Relaxed structures: SnSe2 on Bi2Se3

In the stack, the two sheets are strained by up to about 3% to share a cell.

The stack (Bi14Se39Sn9), relaxed in r2SCAN+rVV10:
62
Lattice="11.1972 0 0 -5.5986 9.6971 0 0 0 27.5712" pbc="T T F"
Se 0.001 0 7.075
Se 7.199 1.384 7.078
Se 3.197 2.773 7.077
Se -0.804 4.154 7.077
Se 6.4 5.542 7.078
Se 2.402 6.924 7.077
Se -1.6 8.316 7.076
Bi 4.8 0.918 8.588
Bi 0.801 2.308 8.583
Bi 8.001 3.698 8.587
Bi 3.996 5.079 8.587
Bi 0.001 6.467 8.588
Bi -3.999 7.85 8.586
Bi 3.195 9.236 8.586
Se 2.399 0.466 10.505
Se 9.596 1.844 10.509
Se 5.597 3.233 10.512
Se 1.597 4.618 10.499
Se -2.401 6.003 10.496
Se 4.803 7.388 10.507
Se 0.801 8.773 10.487
Bi -0.002 0.004 12.427
Bi 7.202 1.381 12.421
Bi 3.193 2.764 12.413
Bi -0.792 4.155 12.432
Bi 6.401 5.547 12.396
Bi 2.394 6.933 12.428
Bi -1.6 8.31 12.434
Se 4.778 0.919 13.93
Se 0.789 2.313 13.946
Se 8.003 3.671 13.915
Se 3.999 5.1 13.906
Se -3.98 7.854 13.935
Se 3.204 9.233 13.946
Se 0.002 6.466 13.952
Se 2.184 1.238 17.375
Se 5.932 1.258 17.389
Se 9.644 1.259 17.373
Se 0.311 4.473 17.374
Se 4.045 4.459 17.405
Se 7.766 4.501 17.398
Se -1.565 7.718 17.372
Se 2.172 7.703 17.374
Se 5.883 7.709 17.384
Sn 0.31 0.17 18.984
Sn 4.046 0.169 18.984
Sn 7.779 0.169 18.986
Sn -1.554 3.403 18.989
Sn 2.176 3.398 18.995
Sn 5.911 3.402 19.015
Sn -3.424 6.639 18.996
Sn 0.31 6.633 18.976
Sn 4.04 6.634 18.999
Se 0.313 2.321 20.595
Se 4.039 2.313 20.605
Se 7.784 2.325 20.603
Se -1.546 5.558 20.593
Se 2.173 5.56 20.596
Se 5.908 5.563 20.611
Se -3.426 8.787 20.594
Se 0.308 8.788 20.588
Se 4.039 8.799 20.596
